Relaxed surfaces of P3Zr6Se6In2 (P63/m)

Miller indices refer to the conventional cell with roughly a = 6.5 Å, c = 21.8 Å. A slab's termination, or an adsorbate's site, needn't be the most stable one. Unless it was free, the lattice is the bulk crystal's, which may come from another functional.

A (0001) slab (4 In, 6 P, 12 Se and 12 Zr atoms), relaxed in r2SCAN with the first 20 atoms held:
34
Lattice="6.5407 0 0 -3.2704 5.6644 0 0 0 36.653" pbc="T T F"
P 0 0 12.913
P 3.27 1.888 12.917
P 0 3.776 12.91
Zr -1.101 1.924 14.358
Zr 2.155 3.749 14.358
Zr -1.054 5.656 14.358
Se 4.371 -0.001 16.032
Se 1.084 1.879 16.032
Se -2.185 3.786 16.032
In 0 0 18.327
In 0 3.776 18.327
Se 4.371 -0.001 20.621
Se 1.084 1.879 20.621
Se -2.185 3.786 20.621
Zr -1.101 1.924 22.295
Zr 2.155 3.749 22.295
Zr -1.054 5.656 22.295
P 0 0 23.74
P 3.27 1.888 23.736
P 0 3.776 23.743
In 3.27 1.888 7.879
Se -1.074 1.875 9.796
Se 2.183 3.796 9.796
Se -1.109 5.657 9.796
Zr 4.308 0.02 11.466
Zr 1.134 1.924 11.466
Zr 4.37 3.721 11.466
Zr 4.324 0.002 25.187
Zr 1.11 1.918 25.187
Zr 4.377 3.744 25.187
Se 2.176 0 26.852
Se -1.088 1.884 26.852
Se 2.182 3.781 26.852
In 0 0 28.8

A (0001) slab (4 In, 6 P, 12 Se and 12 Zr atoms), relaxed in r2SCAN with the first 17 atoms held:
34
Lattice="6.5407 0 0 -3.2704 5.6644 0 0 0 34.359" pbc="T T F"
P 0 0 12.913
P 3.27 1.888 12.917
P 0 3.776 12.91
Zr -1.101 1.924 14.358
Zr 2.155 3.749 14.358
Zr -1.054 5.656 14.358
Se 4.371 -0.001 16.032
Se 1.084 1.879 16.032
Se -2.185 3.786 16.032
In 0 0 18.327
In 0 3.776 18.327
Se 4.371 -0.001 20.621
Se 1.084 1.879 20.621
Se -2.185 3.786 20.621
Zr -1.101 1.924 22.295
Zr 2.155 3.749 22.295
Zr -1.054 5.656 22.295
In 0 0 7.821
In 3.27 1.888 7.861
Se 2.166 0.004 9.767
Se 5.455 1.874 9.767
Se 2.191 3.787 9.767
Zr 4.313 0.004 11.525
Zr 1.118 1.927 11.525
Zr 4.381 3.733 11.525
P 0 0 23.745
P 3.27 1.888 23.766
P 0 3.776 23.77
Zr 4.355 0.003 25.264
Zr 1.096 1.891 25.264
Zr 4.36 3.77 25.264
Se -1.088 1.887 26.86
Se 2.181 3.779 26.86
Se -1.092 5.664 26.86
